Relaxed structures: In0.875Ga0.125As/Al0.625Ga0.375As0.5625Sb0.4375 on In0.375Al0.625As(110)

Each layer is strained to the substrate's lattice, and an alloy is one quasirandom cell.

Bulk In0.875Ga0.125As, strained in its (110) plane (16 As, 2 Ga and 14 In atoms), relaxed in r2SCAN+rVV10:
32
Lattice="8.235 0 0 0 11.646 0 0 0 8.7708" pbc="T T T"
As 6.171 10.069 0.989
In 4.142 0.019 1.08
In 8.208 0.008 1.077
As 2.069 4.33 1.09
As 6.165 4.299 1.097
In 4.134 5.881 1.075
In 8.217 5.881 1.074
As 2.06 10.159 1.1
As 8.227 1.39 3.287
In 2.088 2.91 3.309
In 6.152 2.911 3.308
As 4.12 7.245 3.287
As 8.232 7.276 3.292
In 2.075 8.801 3.31
In 6.159 8.811 3.305
As 4.133 1.296 3.401
In 8.211 0.01 5.5
As 6.179 4.334 5.48
As 2.057 4.365 5.488
In 4.135 5.891 5.501
In 8.218 5.899 5.498
As 2.149 10.243 5.483
Ga 4.14 11.627 5.506
As 6.086 10.153 5.586
As 4.115 1.331 7.568
As 0.003 1.426 7.676
In 2.086 2.929 7.656
In 6.15 2.919 7.655
As 4.21 7.333 7.675
As 8.141 7.362 7.663
In 2.073 8.801 7.657
Ga 6.158 8.779 7.658

Bulk Al0.625Ga0.375As0.5625Sb0.4375, strained in its (110) plane (10 Al, 9 As, 6 Ga and 7 Sb atoms), relaxed in r2SCAN+rVV10:
32
Lattice="8.235 0 0 0 11.646 0 0 0 8.3512" pbc="T T T"
Ga 0.003 6.025 1.04
Al 3.996 11.563 1.039
Sb 2.03 4.408 1.074
Sb 6.211 4.409 1.072
As 2.009 10.116 1.076
Sb 6.205 10.136 1.07
Al 0.1 0.029 1.161
Al 4.12 5.956 1.182
As 0.02 1.416 3.191
Sb 4.101 1.432 3.176
Ga 1.95 2.915 3.24
Al 6.302 2.896 3.238
As 0.013 7.299 3.174
As 4.096 7.316 3.21
Al 6.183 8.636 3.24
Al 2.042 8.711 3.159
Al 4.104 5.748 5.111
Al 0.012 11.548 5.118
As 2.027 4.419 5.174
As 6.213 4.419 5.181
Ga 0.02 5.853 5.208
As 2.022 10.125 5.192
As 6.216 10.139 5.176
Al 4.11 11.435 5.212
Ga 2.052 3.033 7.187
Ga 6.184 3.008 7.207
Al 6.291 8.743 7.185
Sb 0.018 1.433 7.266
Sb 4.1 1.44 7.251
As 0.015 7.294 7.256
Sb 4.101 7.29 7.265
Ga 1.954 8.793 7.288

A superlattice of the two layers (20 Al, 50 As, 16 Ga, 28 In and 14 Sb atoms), relaxed in r2SCAN:
128
Lattice="8.235 0 0 0 11.646 0 0 0 34.2441" pbc="T T T"
As 6.192 4.266 1.016
As 2.041 10.047 0.964
As 6.195 10.038 1.039
As 2.044 4.251 1.052
In 4.113 5.791 1.129
In 0.005 5.863 1.05
In 0 11.623 1.123
In 4.118 11.588 1.172
In 6.159 2.84 3.231
In 2.075 8.741 3.238
As 8.233 1.317 3.341
In 2.083 2.836 3.286
As 0.003 7.211 3.294
As 4.119 7.18 3.318
In 6.165 8.74 3.324
As 4.13 1.23 3.456
As 6.176 4.251 5.436
As 2.062 4.295 5.468
In 4.139 5.822 5.531
In 8.217 5.821 5.498
As 2.151 10.157 5.453
Ga 4.133 11.556 5.547
In 8.215 11.573 5.547
As 6.082 10.081 5.603
As 4.112 1.261 7.597
In 6.153 2.847 7.631
In 2.084 2.863 7.64
In 2.07 8.725 7.647
As 0.007 1.352 7.714
As 4.21 7.259 7.71
As 8.14 7.28 7.672
Ga 6.16 8.702 7.664
As 2.068 4.262 9.846
As 6.175 9.995 9.761
As 6.163 4.227 9.856
In 4.133 5.811 9.889
In 8.215 5.809 9.866
As 2.058 10.068 9.884
In 4.138 11.582 9.87
In 8.212 11.58 9.893
As 8.221 1.324 12.104
In 2.086 2.837 12.052
In 6.154 2.862 12.083
As 4.127 7.152 12.122
As 8.225 7.176 12.108
In 2.072 8.699 12.1
In 6.162 8.725 12.062
As 4.138 1.237 12.17
As 2.059 4.287 14.229
As 6.175 4.244 14.291
In 8.22 5.817 14.344
As 6.082 10.091 14.316
As 2.148 10.165 14.267
Ga 4.128 11.558 14.261
In 8.215 11.583 14.322
In 4.131 5.818 14.368
As 4.089 1.22 16.345
In 2.079 2.864 16.389
Ga 6.168 8.732 16.375
As 0.029 1.303 16.549
In 6.155 2.8 16.457
As 4.193 7.309 16.534
As 8.159 7.334 16.491
In 2.064 8.822 16.509
Al 4.018 11.64 18.458
Al 0.083 0.073 18.644
Sb 2.051 4.513 18.631
Al 4.14 6.074 18.643
Ga 8.212 6.068 18.602
Sb 6.188 10.176 18.573
Sb 6.183 4.47 18.68
As 2.036 10.247 18.736
Sb 4.109 1.504 20.629
As 0.015 1.492 20.677
As 0.014 7.37 20.718
As 4.098 7.382 20.715
Al 2.05 8.782 20.74
Ga 1.959 2.992 20.777
Al 6.297 2.966 20.826
Al 6.18 8.704 20.768
Al 4.104 5.817 22.624
Al 0.013 11.631 22.62
As 2.028 4.485 22.72
Ga 0.021 5.927 22.749
As 2.02 10.205 22.748
As 6.217 10.217 22.699
Al 4.109 11.514 22.691
As 6.212 4.493 22.75
Ga 2.054 3.103 24.734
Al 6.288 8.821 24.717
Sb 0.016 1.506 24.78
Sb 4.101 1.506 24.755
Ga 6.181 3.079 24.765
As 0.013 7.37 24.791
Sb 4.102 7.361 24.776
Ga 1.956 8.865 24.828
Ga 0.002 6.091 26.92
Al 3.996 11.638 26.91
Al 0.1 0.098 27.022
Sb 2.032 4.474 26.98
Sb 6.208 4.476 26.979
Al 4.12 6.029 27.046
As 2.012 10.193 26.953
Sb 6.202 10.208 26.966
As 0.014 7.382 29.036
Al 2.044 8.792 29.027
As 0.022 1.476 29.054
Sb 4.099 1.487 29.071
Al 6.301 2.948 29.136
As 4.095 7.395 29.063
Ga 1.952 2.98 29.16
Al 6.181 8.714 29.15
Al 4.109 5.81 30.943
Ga 0.009 5.926 31.047
Al 0.006 11.611 30.981
As 2.025 4.491 31.098
As 6.21 4.492 31.058
As 2.022 10.192 31.064
As 6.217 10.194 31.122
Al 4.114 11.496 31.123
Sb 4.12 1.539 33.146
Sb 8.232 1.545 33.081
Ga 2.056 3.102 33.137
Ga 6.178 3.112 33.107
Sb 4.122 7.336 33.08
As 8.227 7.337 33.087
Ga 1.96 8.781 33.1
Al 6.284 8.814 33.165
